Relaxed structures from a DFT study of an O vacancy near the interface of amorphous Al2O3 on amorphous InGaZn4O7

They can include metastable forms and reference structures, such as a clean host or a free molecule. Learned potentials proposed many of the starting structures, and made any amorphous part.

A reaction's end (Al52Ga11HIn11O154Zn44, charge +1), relaxed in r2SCAN:
273
Lattice="11 0 0 0 11 0 0 0 25.5228" pbc="T T T"
O 2.169 0.342 0.032
Al 3.608 1.378 0.082
Zn 3.581 4.427 0.057
O 5.542 3.942 0.173
O 8.552 7.754 0.175
Zn 0.553 1.348 0.261
Al 10.671 4.581 0.367
Zn 2.222 6.991 0.404
Zn 5.078 8.633 0.391
Zn 10.501 7.899 0.493
Ga 6.636 0.504 0.552
O 6.988 9.732 0.59
In 7.539 5.804 0.668
O 3.2 8.852 0.802
O 2.987 5.616 1.448
O 5.998 7.198 1.419
Zn 8.623 2.29 1.496
O 3.963 1.888 1.732
O 10.424 1.552 1.875
O 7.761 3.972 2.085
O 0.873 7.6 2.102
In 7.742 8.44 2.133
O 6.867 1.366 2.152
O 10.85 4.468 2.154
In 5.702 3.204 2.296
Zn 4.459 6.521 2.397
O 8.672 6.582 2.55
Zn 1.355 5.691 2.599
Zn 2.367 8.899 2.66
Zn 10.737 10.879 2.827
O 9.544 9.351 2.958
O 1.682 10.679 3.048
Ga 3.054 0.953 3.075
Zn 0.342 2.776 3.196
O 4.874 4.883 3.336
Zn 10.499 7.687 3.556
O 3.8 7.907 3.635
In 8.95 4.82 3.65
O 6.955 9.577 3.661
O 2.166 2.432 3.825
O 4.412 10.975 3.824
Zn 6.314 0.616 3.873
O 5.476 2.512 4.404
O 1.959 5.456 4.457
Zn 5.263 8.959 4.455
Ga 8.652 10.008 4.61
O 10.206 3.364 4.726
In 3.438 3.84 4.688
O 10.289 0.152 4.808
Zn 5.744 5.762 4.846
O 0.941 8.369 4.857
O 9.968 6.3 5.033
Zn 2.618 7.287 5.092
O 7.571 5.021 5.284
Zn 1.02 10.312 5.269
O 7.674 0.432 5.36
O 6.366 7.394 5.576
Zn 4.323 0.553 5.694
In 0.39 4.819 5.762
O 8.938 8.633 5.803
Zn 9.448 1.573 5.912
Ga 8.139 6.861 5.919
O 4.66 4.67 6.107
O 2.473 0.258 6.176
In 6.467 3.247 6.184
O 5.05 9.764 6.22
In 10.767 7.94 6.615
O 1.867 3.581 6.662
O 3.29 7.711 6.841
Zn 6.653 10.794 6.913
O 5.427 1.462 7.047
Zn 1.547 1.658 7.009
O 8.223 2.472 7.134
Zn 5.385 8.15 7.252
O 0.604 6.16 7.436
O 0.812 9.515 7.422
Zn 2.891 9.602 7.374
O 10.74 1.486 7.586
O 8.773 6.883 7.732
Zn 4.703 5.118 7.987
O 6.267 4.03 8.216
Zn 2.375 6.79 8.233
O 6.774 9.595 8.416
Zn 9.732 2.869 8.522
Ga 2.008 3.83 8.522
O 5.619 6.752 8.54
Zn 4.257 1.176 8.567
Zn 0.09 10.84 8.62
Zn 7.016 2.333 8.772
Zn 7.322 5.613 8.846
O 2.603 2.123 8.918
Zn 10.268 5.717 8.942
O 3.876 10.293 8.921
O 3.143 5.115 9.147
In 8.367 8.495 9.15
O 8.818 4.463 9.326
O 0.424 4.003 9.403
O 9.556 10.123 9.666
O 5.716 1.372 9.919
O 2.375 7.716 9.863
O 8.593 2.027 10.051
Zn 5.71 10.212 10.057
O 10.447 7.143 10.248
O 1.188 10.961 10.249
O 7.547 7.058 10.413
Zn 5.545 7.276 10.394
In 2.863 9.6 10.677
Ga 8.584 0.351 10.777
In 2.171 1.685 10.987
Ga 8.459 3.663 11.08
Ga 1.087 7.255 11.056
Zn 3.488 5.106 11.198
O 4.778 8.832 11.243
O 6.635 3.87 11.317
O 7.211 10.323 11.307
Ga 5.449 2.437 11.375
Zn 0.452 4.377 11.355
Zn 10.811 9.977 11.388
O 3.76 3.187 11.6
Zn 9.001 6.931 11.714
O 3.5 0.3 11.813
O 9.652 4.906 11.812
O 4.951 6.129 11.939
O 1.718 5.762 12.047
O 1.199 8.803 12.049
O 9.77 0.39 12.174
O 0.744 2.643 12.156
Zn 6.481 5.265 12.718
O 9.395 8.617 12.671
O 8.478 2.64 12.884
Zn 4.73 7.834 12.966
Zn 7.769 9.611 13.004
O 5.669 1.559 13.099
Ga 10.196 1.951 13.099
Al 4.132 0.519 13.415
O 8.035 6.186 13.509
Zn 0.014 8.585 13.688
Zn 9.704 5.237 13.753
Zn 4.263 3.282 13.898
O 3.01 7.525 13.872
Al 2.007 6.066 13.994
Ga 7.11 2.382 14.081
O 6.336 8.321 14.081
Zn 1.567 2.669 14.169
O 2.718 4.436 14.241
O 0.227 6.661 14.235
O 3.209 1.668 14.274
O 6.154 4.021 14.273
O 4.215 9.969 14.335
O 0.199 1.224 14.4
O 10.579 3.72 14.4
O 7.224 10.595 14.619
Al 7.598 7.281 14.821
Al 2.84 8.915 14.931
O 1.218 9.616 14.856
Al 5.779 9.735 15.235
Al 0.346 10.998 15.565
O 7.788 1.893 15.758
O 8.91 7.872 15.837
Al 8.113 0.185 15.982
Al 5.861 4.705 15.974
O 4.361 5.704 16.039
O 1.853 6.015 16.008
O 6.774 6.309 16.01
O 9.697 10.427 15.982
O 4.569 3.25 16.136
Al 10.784 3.754 16.119
Al 2.986 4.43 16.146
Al 0.223 6.682 16.052
O 1.519 3.245 16.289
O 5.358 0.208 16.469
O 10.12 5.416 16.577
O 3.118 8.398 16.584
O 6.152 8.867 16.779
O 7.34 4.153 17.005
Al 9.666 8.951 16.966
O 0.85 0.589 17.058
Al 4.8 1.781 17.066
O 0.255 8.157 17.061
O 9.791 2.942 17.259
Al 3.452 6.542 17.374
Al 7.909 2.514 17.521
Al 8.602 5.282 17.545
Al 6.402 7.252 17.481
Al 1.649 1.979 17.575
O 7.686 0.01 17.728
Al 1.839 8.629 17.806
O 3.093 4.763 17.938
Al 5.982 10.279 17.947
O 3.307 1.46 17.975
O 6.104 2.284 18.229
O 7.74 6.578 18.419
O 4.986 6.793 18.436
O 2.358 7.198 18.632
O 9.438 9.449 18.68
O 2.024 10.026 18.793
O 1.077 2.968 18.92
O 8.759 1.918 19.088
Al 10.18 3.088 19.113
O 9.164 4.611 19.144
Al 3.403 0.091 19.168
Al 8.928 0.165 19.244
O 6.282 9.066 19.334
Al 2.469 4.213 19.458
H 7.142 8.713 19.608
Al 5.653 3.164 19.686
O 6.38 4.783 20.011
O 3.886 3.185 20.09
O 1.109 5.299 20.096
Al 8.11 5.649 20.135
Al 5.14 6.066 20.055
Al 9.977 8.542 20.083
O 0.68 8.372 20.206
O 10.657 0.259 20.287
Al 1.995 6.968 20.351
O 9.067 7.148 20.424
Al 1.165 10.13 20.43
O 3.545 5.667 20.641
Al 4.952 8.817 20.595
O 7.812 10.879 20.642
O 2.5 0.339 20.756
O 10.527 3.029 20.944
O 3.256 8.417 21.003
O 5.83 2.137 21.108
Al 6.291 0.492 21.249
O 5.799 7.298 21.168
Al 0.579 4.342 21.445
Al 10.769 1.442 21.681
O 9.553 9.209 21.688
O 5.268 10.137 21.69
Al 4.134 2.695 21.836
O 8.406 5.556 22.005
O 2.221 3.755 22.059
O 1.819 6.657 22.162
Al 8.989 7.32 22.199
Al 8.518 10.526 22.287
O 0.949 10.072 22.382
Al 3.285 5.378 22.522
Al 2.357 0.323 22.551
O 9.295 1.167 22.605
O 3.937 1.196 22.791
O 4.703 4.123 22.806
Al 2.928 8.098 22.773
O 1.098 1.633 22.916
O 6.875 0.426 23.003
O 10.802 4.794 22.982
O 7.608 7.979 23.012
Al 5.945 7.273 23.08
O 4.191 6.877 23.168
Al 8.966 4.605 23.348
O 10.415 7.474 23.273
O 7.561 3.403 23.404
Al 10.638 9.289 23.414
O 3.233 9.874 23.522
Al 4.983 10.588 23.457
Al 7.971 1.715 23.635
Al 0.811 6.356 23.683
Al 1.649 3.276 23.805
O 8.973 9.959 23.938
Al 6.032 4.248 23.986
O 2.274 5.106 24.097
O 5.729 8.924 24.092
O 6.529 5.914 24.173
O 1.911 7.886 24.25
Al 7.698 8.899 24.579
O 3.027 2.767 24.793
O 5.044 0.451 25.108
O 0.386 3.158 25.123
O 9.068 4.746 25.131
O 0.284 9.54 25.129
Al 2.103 9.593 25.056
O 8.028 1.476 25.338
O 0.331 6.149 25.446

A reaction's end (Al52Ga11HIn11O154Zn44, charge +1), relaxed in r2SCAN:
273
Lattice="11 0 0 0 11 0 0 0 25.5228" pbc="T T T"
Al 3.607 1.38 0.068
Zn 3.578 4.416 0.057
O 5.533 3.91 0.172
O 8.57 7.747 0.164
Zn 0.558 1.329 0.257
Zn 5.089 8.605 0.342
Al 10.678 4.57 0.363
Zn 2.226 6.989 0.408
Zn 10.513 7.884 0.501
Ga 6.637 0.471 0.571
O 6.981 9.699 0.557
In 7.555 5.789 0.669
O 3.219 8.854 0.782
Zn 8.619 2.273 1.44
O 2.99 5.609 1.443
O 5.992 7.186 1.39
O 3.951 1.878 1.72
O 10.417 1.537 1.85
O 6.877 1.351 2.147
O 7.768 3.946 2.066
O 10.854 4.46 2.149
O 0.882 7.596 2.104
In 7.74 8.424 2.121
In 5.705 3.196 2.293
Zn 4.464 6.518 2.393
O 8.637 6.552 2.526
Zn 1.358 5.683 2.599
Zn 2.384 8.905 2.65
Zn 10.747 10.866 2.82
O 9.546 9.337 2.939
O 1.689 10.687 2.964
Ga 3.051 0.953 3.077
Zn 0.332 2.762 3.185
O 4.872 4.878 3.33
In 8.946 4.806 3.643
Zn 10.519 7.7 3.574
O 3.802 7.907 3.627
O 6.953 9.579 3.634
O 2.161 2.433 3.819
O 4.407 10.981 3.832
Zn 6.308 0.626 3.884
O 5.497 2.515 4.39
O 1.962 5.462 4.455
Zn 5.274 8.95 4.453
Ga 8.644 10.005 4.589
O 10.201 3.352 4.717
In 3.43 3.84 4.69
O 10.284 0.15 4.789
Zn 5.742 5.751 4.842
O 0.936 8.373 4.873
O 9.971 6.288 5.008
Zn 2.617 7.298 5.09
O 7.572 5.018 5.281
Zn 0.97 10.301 5.341
O 7.677 0.425 5.356
O 6.358 7.388 5.566
Zn 4.309 0.523 5.712
In 0.388 4.813 5.751
O 8.94 8.618 5.76
Zn 9.444 1.574 5.909
Ga 8.131 6.858 5.91
O 4.661 4.662 6.107
O 2.458 0.244 6.183
In 6.465 3.241 6.188
O 5.077 9.759 6.212
In 10.744 7.923 6.632
O 1.866 3.583 6.653
O 3.284 7.729 6.84
Zn 6.663 10.797 6.92
O 5.419 1.459 7.04
Zn 1.556 1.66 7.027
O 8.217 2.464 7.138
Zn 5.385 8.156 7.257
O 0.602 6.149 7.428
O 0.774 9.524 7.416
Zn 2.862 9.6 7.406
O 10.735 1.49 7.575
O 8.785 6.904 7.721
Zn 4.701 5.114 7.99
O 6.266 4.031 8.218
Zn 2.375 6.788 8.226
O 6.779 9.593 8.421
Zn 9.728 2.868 8.53
Ga 2.001 3.84 8.518
O 5.621 6.752 8.537
Zn 4.262 1.188 8.576
Zn 0.072 10.854 8.63
Zn 7.017 2.338 8.783
O 2.593 2.125 8.891
Zn 7.315 5.617 8.86
Zn 10.265 5.716 8.942
O 3.875 10.303 8.923
O 3.136 5.127 9.137
In 8.374 8.501 9.176
O 8.812 4.469 9.331
O 0.417 4.004 9.403
O 9.547 10.143 9.678
O 2.358 7.747 9.837
O 5.715 1.384 9.931
O 8.587 2.039 10.061
Zn 5.713 10.219 10.062
O 10.438 7.155 10.23
O 1.186 10.974 10.245
O 7.543 7.059 10.424
Zn 5.538 7.277 10.394
In 2.863 9.614 10.688
Ga 8.579 0.367 10.803
In 2.161 1.703 10.975
Ga 1.081 7.273 11.039
Ga 8.444 3.676 11.092
Zn 3.477 5.109 11.216
O 4.777 8.838 11.243
O 6.621 3.901 11.333
O 7.211 10.321 11.314
Ga 5.43 2.47 11.377
Zn 0.428 4.402 11.36
Zn 10.81 9.995 11.401
O 3.73 3.19 11.536
Zn 8.998 6.932 11.73
O 3.493 0.32 11.817
O 9.625 4.938 11.826
O 4.947 6.135 11.936
O 1.708 5.779 12.034
O 1.205 8.813 12.039
O 0.74 2.67 12.149
O 9.78 0.416 12.183
O 9.416 8.629 12.636
Zn 6.481 5.301 12.748
O 8.471 2.65 12.871
Zn 4.732 7.835 12.969
Zn 7.767 9.565 12.998
O 5.654 1.617 13.115
Ga 10.2 1.982 13.111
Al 4.129 0.538 13.417
O 8.012 6.209 13.602
Zn 0.022 8.578 13.681
Zn 9.676 5.257 13.78
O 3.011 7.526 13.869
Zn 4.31 3.28 14.006
Al 1.999 6.072 13.996
Ga 7.119 2.426 14.091
Zn 1.586 2.691 14.148
O 6.337 8.293 14.097
O 2.738 4.444 14.224
O 0.216 6.661 14.219
O 3.217 1.675 14.304
O 6.186 4.074 14.32
O 4.223 9.975 14.315
O 0.234 1.235 14.38
O 10.547 3.713 14.386
O 7.231 10.6 14.579
O 1.236 9.608 14.841
Al 7.574 7.29 14.948
Al 2.859 8.912 14.93
Al 5.791 9.744 15.209
Al 0.374 0.001 15.535
O 7.799 1.885 15.742
O 9.003 7.854 15.837
Al 8.13 0.176 15.944
O 9.722 10.429 15.948
Al 5.891 4.763 16.041
O 4.378 5.734 16.027
O 1.827 6.01 15.982
Al 0.185 6.684 16.042
O 4.584 3.278 16.147
Al 10.755 3.756 16.108
Al 2.973 4.463 16.135
O 1.502 3.268 16.268
O 6.884 6.344 16.258
O 5.359 0.205 16.464
O 10.072 5.406 16.56
O 3.166 8.409 16.587
O 6.252 8.891 16.697
O 0.894 0.554 17.037
Al 4.821 1.789 17.048
O 7.346 4.115 17.008
Al 9.727 8.969 16.952
O 0.303 8.158 17.062
O 9.836 2.844 17.235
Al 3.516 6.542 17.398
Al 1.632 1.988 17.526
Al 7.948 2.5 17.516
Al 8.488 5.379 17.492
O 7.727 10.997 17.697
Al 6.451 7.488 17.797
Al 1.882 8.639 17.805
O 3.301 1.511 17.929
O 3.099 4.764 17.927
Al 6.018 10.269 17.931
O 6.129 2.256 18.22
O 5.002 6.706 18.497
O 7.776 6.602 18.583
O 2.402 7.205 18.628
O 9.502 9.427 18.67
O 2.097 10.046 18.793
O 1.091 2.942 18.914
Al 3.441 0.169 19.112
O 8.778 1.876 19.099
Al 10.182 3.072 19.08
O 9.153 4.565 19.058
O 6.146 8.918 19.117
Al 8.928 0.114 19.195
Al 2.481 4.179 19.435
Al 5.676 3.115 19.677
O 6.429 4.694 20.022
O 3.899 3.141 20.083
O 1.147 5.282 20.081
Al 8.198 5.61 20.133
Al 5.189 5.94 20.085
Al 10.03 8.474 20.052
O 0.749 8.386 20.196
O 10.721 0.253 20.293
Al 2.032 6.946 20.337
Al 5.041 8.602 20.433
Al 1.208 10.122 20.427
O 9.361 6.967 20.465
O 7.792 10.791 20.581
O 3.576 5.616 20.658
O 2.641 0.224 20.824
O 10.517 3.04 20.927
O 3.345 8.351 20.978
Al 6.285 0.482 21.084
O 5.849 2.132 21.133
O 5.864 7.197 21.18
H 4.176 10.485 21.27
Al 0.588 4.338 21.425
O 5.091 10.15 21.529
O 9.558 9.154 21.64
Al 10.732 1.448 21.657
Al 4.141 2.686 21.841
O 8.374 5.53 22.02
O 2.23 3.732 22.056
O 1.845 6.649 22.151
Al 9.042 7.277 22.187
Al 8.511 10.459 22.22
O 0.962 10.059 22.406
O 9.226 1.132 22.528
Al 3.298 5.354 22.521
Al 2.322 0.322 22.624
O 3.947 1.173 22.804
O 4.712 4.102 22.813
Al 2.975 8.065 22.757
O 6.798 0.329 22.904
O 1.066 1.633 22.892
O 10.811 4.781 22.97
O 7.642 7.945 22.997
Al 5.984 7.219 23.068
O 4.224 6.843 23.175
Al 8.963 4.567 23.341
O 10.437 7.468 23.29
O 7.551 3.36 23.4
Al 10.648 9.274 23.416
O 3.274 9.849 23.494
Al 5.013 10.608 23.492
Al 7.904 1.65 23.575
Al 0.83 6.348 23.678
Al 1.637 3.282 23.796
O 8.977 9.953 23.893
Al 6.039 4.221 23.996
O 5.747 8.93 24.023
O 2.276 5.098 24.088
O 6.548 5.884 24.188
O 1.943 7.872 24.238
Al 7.726 8.878 24.556
O 3.024 2.764 24.772
Al 2.114 9.567 25.034
O 5.051 0.45 25.118
O 0.391 3.146 25.12
O 9.075 4.719 25.122
O 0.294 9.518 25.129
O 7.996 1.425 25.284
O 2.173 0.339 25.441
O 0.344 6.136 25.442

A reaction's end (Al52Ga11HIn11O154Zn44, charge +1), relaxed in r2SCAN:
273
Lattice="11 0 0 0 11 0 0 0 25.5228" pbc="T T T"
O 2.119 0.362 0.06
Al 3.564 1.391 0.096
Zn 3.545 4.44 0.054
Zn 0.502 1.376 0.237
O 5.514 3.994 0.194
O 8.503 7.774 0.168
Al 10.626 4.608 0.373
Zn 2.177 6.99 0.396
Zn 5.033 8.657 0.414
Ga 6.601 0.523 0.531
Zn 10.454 7.923 0.484
O 6.948 9.751 0.599
In 7.491 5.831 0.674
O 3.149 8.864 0.804
Zn 8.584 2.311 1.443
O 5.964 7.223 1.441
O 2.953 5.629 1.452
O 3.929 1.913 1.739
O 10.384 1.572 1.864
O 6.842 1.386 2.132
O 7.737 3.99 2.08
O 0.839 7.61 2.099
In 7.714 8.463 2.133
O 10.818 4.487 2.161
In 5.679 3.22 2.296
Zn 4.425 6.527 2.401
Zn 1.329 5.705 2.606
O 8.653 6.608 2.56
Zn 2.331 8.902 2.659
Zn 10.706 10.902 2.813
O 9.521 9.368 2.957
Ga 3.029 0.963 3.078
O 1.654 10.688 3.064
Zn 0.316 2.784 3.187
O 4.848 4.892 3.342
Zn 10.465 7.693 3.546
In 8.936 4.828 3.639
O 3.774 7.92 3.635
O 6.936 9.592 3.671
O 2.139 2.438 3.834
O 4.396 10.984 3.813
Zn 6.306 0.624 3.853
O 5.461 2.514 4.404
Zn 5.238 8.971 4.446
O 1.941 5.46 4.46
Ga 8.641 10.017 4.614
O 10.192 3.37 4.728
In 3.422 3.844 4.691
O 10.282 0.159 4.807
Zn 5.734 5.764 4.844
O 0.927 8.373 4.847
O 9.953 6.307 5.036
Zn 2.603 7.289 5.091
Zn 1.027 10.319 5.229
O 7.56 5.018 5.279
O 7.664 0.447 5.354
O 6.364 7.397 5.568
Zn 4.321 0.567 5.682
In 0.376 4.819 5.764
O 8.929 8.645 5.814
Zn 9.443 1.579 5.906
Ga 8.137 6.862 5.909
O 4.657 4.667 6.109
O 2.471 0.255 6.165
In 6.465 3.246 6.18
O 5.032 9.767 6.218
In 10.767 7.948 6.607
O 1.864 3.578 6.66
O 3.293 7.699 6.837
Zn 6.643 10.796 6.9
O 5.424 1.464 7.041
Zn 1.541 1.656 6.986
O 8.227 2.475 7.136
Zn 5.38 8.144 7.236
O 0.603 6.162 7.431
O 0.831 9.494 7.436
Zn 2.902 9.601 7.359
O 10.744 1.474 7.587
O 8.773 6.872 7.725
Zn 4.713 5.122 7.984
O 6.275 4.029 8.219
Zn 2.373 6.784 8.229
O 6.774 9.605 8.408
Zn 9.747 2.863 8.517
Ga 2.024 3.815 8.519
O 5.638 6.753 8.53
Zn 4.266 1.166 8.563
Zn 0.112 10.83 8.616
Zn 7.032 2.333 8.77
Zn 7.342 5.604 8.831
O 2.614 2.11 8.923
Zn 10.289 5.707 8.945
O 3.882 10.284 8.919
O 3.157 5.101 9.146
In 8.355 8.487 9.118
O 8.836 4.453 9.326
O 0.442 3.993 9.402
O 9.568 10.095 9.652
O 5.736 1.361 9.911
O 2.415 7.682 9.875
O 8.62 2.013 10.055
Zn 5.716 10.204 10.054
O 10.487 7.116 10.263
O 1.197 10.939 10.257
O 7.572 7.05 10.402
Zn 5.569 7.263 10.386
In 2.877 9.579 10.67
Ga 8.6 0.327 10.751
In 2.198 1.659 10.988
Ga 8.496 3.647 11.079
Ga 1.127 7.221 11.069
Zn 3.521 5.087 11.187
O 4.798 8.815 11.239
O 6.674 3.835 11.33
O 7.222 10.318 11.304
Ga 5.481 2.41 11.379
Zn 0.493 4.35 11.354
Zn 10.818 9.922 11.367
O 3.796 3.169 11.612
Zn 9.031 6.91 11.697
O 3.533 0.277 11.807
O 9.697 4.872 11.81
O 4.988 6.105 11.932
O 1.225 8.778 12.047
O 1.758 5.731 12.062
O 9.771 0.336 12.168
O 0.762 2.609 12.152
Zn 6.516 5.241 12.715
O 9.419 8.592 12.678
O 8.532 2.63 12.921
Zn 4.755 7.81 12.951
Zn 7.818 9.624 12.992
O 5.706 1.525 13.102
Ga 10.229 1.887 13.067
Al 4.159 0.503 13.413
O 8.091 6.155 13.474
Zn 9.761 5.209 13.748
Zn 0.043 8.565 13.689
Zn 4.276 3.267 13.873
O 3.051 7.512 13.881
Al 2.049 6.05 14.01
Ga 7.141 2.356 14.088
O 6.383 8.295 14.057
Zn 1.578 2.671 14.195
O 3.222 1.656 14.252
O 6.174 3.986 14.261
O 2.763 4.428 14.272
O 0.282 6.659 14.256
O 4.257 9.951 14.333
O 0.197 1.226 14.417
O 10.695 3.76 14.442
O 7.25 10.576 14.638
Al 7.672 7.262 14.777
O 1.25 9.62 14.831
Al 2.866 8.91 14.928
Al 5.824 9.666 15.197
Al 0.379 10.988 15.566
O 7.785 1.868 15.793
O 8.969 7.864 15.803
O 6.815 6.271 15.921
Al 8.143 0.168 16
Al 5.899 4.676 15.953
O 1.911 6.015 16.036
O 9.728 10.43 16.007
O 4.412 5.689 16.067
Al 0.285 6.697 16.073
O 4.607 3.229 16.152
Al 10.87 3.774 16.162
Al 3.039 4.415 16.18
O 1.591 3.219 16.332
O 5.33 0.176 16.509
O 10.204 5.431 16.633
O 3.15 8.412 16.583
O 6.245 8.793 16.774
O 0.932 0.562 17.044
O 7.38 4.161 16.991
Al 9.698 8.934 16.964
Al 4.846 1.788 17.11
O 0.308 8.187 17.059
O 9.817 2.98 17.264
Al 3.468 6.556 17.377
Al 6.455 7.141 17.411
Al 7.934 2.538 17.532
Al 1.723 1.937 17.613
Al 8.684 5.233 17.571
O 7.655 10.927 17.731
Al 1.892 8.677 17.828
Al 6.013 10.206 17.819
O 3.382 1.397 18.031
O 3.134 4.769 17.974
O 6.147 2.304 18.27
O 7.799 6.554 18.379
O 5.035 6.828 18.405
O 2.386 7.226 18.645
O 9.419 9.428 18.662
O 2.083 10.05 18.849
O 1.117 2.935 18.941
O 8.786 1.86 19.039
Al 10.208 3.037 19.124
O 4.847 9.764 19.067
O 9.151 4.547 19.18
Al 3.446 0.122 19.328
Al 8.867 0.115 19.27
Al 2.498 4.229 19.502
Al 5.7 3.18 19.756
H 4.886 0.832 19.947
O 6.376 4.84 20.002
Al 5.123 6.107 20.026
O 3.928 3.211 20.144
O 1.091 5.298 20.079
Al 8.11 5.633 20.14
Al 9.925 8.526 20.068
O 0.631 8.381 20.182
O 10.608 0.24 20.284
Al 1.933 6.985 20.35
O 9.135 7.069 20.428
Al 1.13 10.122 20.445
O 3.529 5.7 20.64
Al 4.753 8.845 20.606
O 7.621 10.842 20.572
O 2.437 0.338 20.815
O 10.523 3.004 20.948
O 3.093 8.457 21.043
O 5.741 7.423 21.061
Al 6.075 0.557 21.16
O 5.972 2.324 21.284
Al 0.536 4.356 21.439
O 9.443 9.216 21.641
Al 10.711 1.409 21.698
O 5.185 10.1 21.719
Al 4.21 2.737 21.882
O 8.315 5.583 22.027
O 2.167 3.799 22.067
O 1.752 6.654 22.167
Al 8.934 7.341 22.183
Al 8.348 10.505 22.235
O 0.862 10.104 22.4
O 9.175 1.153 22.528
Al 3.228 5.407 22.525
Al 2.311 0.354 22.588
O 3.928 1.22 22.771
Al 2.841 8.126 22.793
O 4.648 4.187 22.86
O 6.766 0.415 22.978
O 1.039 1.648 22.951
O 10.734 4.827 22.965
O 7.543 8.02 22.979
O 4.143 6.928 23.122
Al 5.887 7.334 23.066
O 10.349 7.515 23.273
O 7.516 3.442 23.44
Al 8.912 4.634 23.358
Al 10.549 9.334 23.416
O 3.169 9.91 23.545
Al 4.96 10.603 23.457
Al 7.866 1.725 23.571
Al 0.737 6.377 23.677
Al 1.614 3.302 23.804
O 8.888 9.983 23.906
Al 6 4.305 24.006
O 2.231 5.136 24.115
O 5.682 8.935 24.118
O 6.466 5.979 24.182
O 1.844 7.908 24.262
Al 7.638 8.915 24.575
O 2.991 2.777 24.79
O 4.993 0.462 25.117
O 0.347 3.195 25.122
O 9.023 4.78 25.142
O 0.217 9.575 25.133
Al 2.042 9.617 25.07
O 7.974 1.492 25.288
O 0.276 6.174 25.444
